Relaxed structures: P4/mmm NbIr(101) on Fm-3m TiN(100)

3 cells of NbIr(101) on 5 of TiN(100), with [010] along [011]; the film is strained by +4.9% and +4.0% in the plane and −4.2% along its normal. The learned potential PET-MAD placed the film on the substrate, for up to three pairs of terminations. DFT then relaxed up to 6 Å on each side of the interface, with the rest of the substrate held and the rest of the film rigid, and the same atoms of each slab alone.

The interface (18 Ir, 30 N, 18 Nb and 30 Ti atoms), relaxed in r2SCAN+rVV10:
96
Lattice="2.9929 0 0 0 14.9645 0 0 0 38.4" pbc="T T F"
N 0.001 0 7.152
N 0.001 2.993 7.152
N 0.001 5.985 7.152
N 0.001 8.978 7.152
N 0.001 11.971 7.152
Ti 1.496 1.494 7.335
Ti 1.496 4.487 7.335
Ti 1.496 7.48 7.335
Ti 1.496 10.473 7.335
Ti 1.496 13.466 7.335
N 1.496 1.495 9.316
Ti 2.991 2.991 9.336
N 1.496 4.488 9.316
Ti 2.991 5.984 9.336
N 1.496 7.48 9.316
Ti 2.991 8.977 9.336
N 1.496 10.473 9.316
Ti 2.991 11.969 9.336
N 1.496 13.466 9.316
Ti 2.991 14.962 9.336
N 2.992 -0.001 11.445
Ti 1.494 1.496 11.416
N 2.992 2.992 11.445
Ti 1.494 4.489 11.416
N 2.992 5.984 11.445
Ti 1.494 7.482 11.416
N 2.992 8.977 11.445
Ti 1.494 10.475 11.416
N 2.992 11.97 11.445
Ti 1.494 13.468 11.416
N 1.494 1.499 13.501
Ti 2.991 2.991 13.535
N 1.495 4.488 13.542
Ti 2.991 5.986 13.539
N 1.495 7.477 13.502
N 1.494 13.457 13.55
Ti 2.991 8.988 13.553
N 1.494 10.483 13.554
Ti 2.991 11.971 13.57
Ti 2.991 14.951 13.552
N 2.991 0.003 15.617
Ti 1.494 1.527 15.588
N 2.991 5.973 15.65
Ti 1.494 7.463 15.591
N 2.991 8.974 15.623
N 2.991 3.003 15.65
Ti 1.494 4.482 15.694
Ti 1.494 10.495 15.71
Ti 1.494 13.441 15.701
N 2.991 11.968 15.753
Ti 2.991 0.113 17.619
N 1.495 1.521 17.648
N 1.494 7.443 17.647
Ti 2.991 8.853 17.639
Ti 2.991 6.014 17.748
Ti 2.991 2.964 17.768
N 1.494 4.488 17.857
N 1.494 10.391 17.862
Ti 2.991 11.98 17.915
N 1.494 13.551 17.854
Nb 1.494 4.477 20.025
Nb 1.494 9.698 19.96
Nb 1.494 14.261 19.955
Ir 2.991 1.79 20.294
Ir 2.991 7.153 20.3
Ir 2.991 11.985 20.494
Ir 2.991 4.651 22.284
Ir 2.991 9.598 22.276
Ir 2.991 14.542 22.276
Nb 1.494 2.022 22.383
Nb 1.494 7.076 22.405
Nb 1.494 12.03 22.585
Ir 2.991 1.395 24.596
Nb 1.495 3.889 24.596
Ir 2.991 6.383 24.596
Nb 1.495 8.877 24.596
Ir 2.991 11.371 24.596
Nb 1.495 13.865 24.596
Nb 1.495 0.665 26.793
Ir 2.991 3.159 26.793
Nb 1.495 5.653 26.793
Ir 2.991 8.147 26.793
Nb 1.495 10.641 26.793
Ir 2.991 13.135 26.793
Nb 1.499 2.44 28.943
Nb 1.499 7.428 28.943
Nb 1.499 12.416 28.943
Ir 2.992 4.872 29.111
Ir 2.992 9.861 29.111
Ir 2.992 14.849 29.111
Ir 0.008 2.553 31.1
Ir 0.008 7.541 31.1
Ir 0.008 12.529 31.1
Nb 1.496 0.089 31.221
Nb 1.496 5.077 31.221
Nb 1.496 10.066 31.221

The strained slab of P4/mmm NbIr(101) alone (18 Ir and 18 Nb atoms), relaxed in r2SCAN+rVV10:
36
Lattice="2.9929 0 0 0 14.9645 0 0 0 25.6" pbc="T T F"
Nb 1.519 4.384 7.23
Nb 1.519 9.372 7.23
Nb 1.517 14.361 7.229
Ir 2.969 1.828 7.432
Ir 2.969 6.816 7.432
Ir 2.969 11.803 7.433
Ir 0.003 4.577 9.4
Ir 0.002 9.565 9.4
Ir 0.002 14.553 9.4
Nb 1.486 2.045 9.538
Nb 1.486 7.034 9.537
Nb 1.486 12.022 9.538
Ir 2.99 1.353 11.696
Nb 1.494 3.847 11.696
Ir 2.99 6.341 11.696
Nb 1.494 8.835 11.696
Ir 2.99 11.329 11.696
Nb 1.494 13.823 11.696
Nb 1.494 0.623 13.894
Ir 2.99 3.117 13.894
Nb 1.494 5.611 13.894
Ir 2.99 8.105 13.894
Nb 1.494 10.599 13.894
Ir 2.99 13.093 13.894
Nb 1.498 2.398 16.044
Nb 1.498 7.386 16.044
Nb 1.498 12.375 16.044
Ir 2.991 4.83 16.212
Ir 2.991 9.819 16.212
Ir 2.991 14.807 16.212
Ir 0.007 2.511 18.201
Ir 0.007 7.499 18.201
Ir 0.007 12.487 18.201
Nb 1.495 0.047 18.322
Nb 1.495 5.036 18.322
Nb 1.495 10.024 18.322
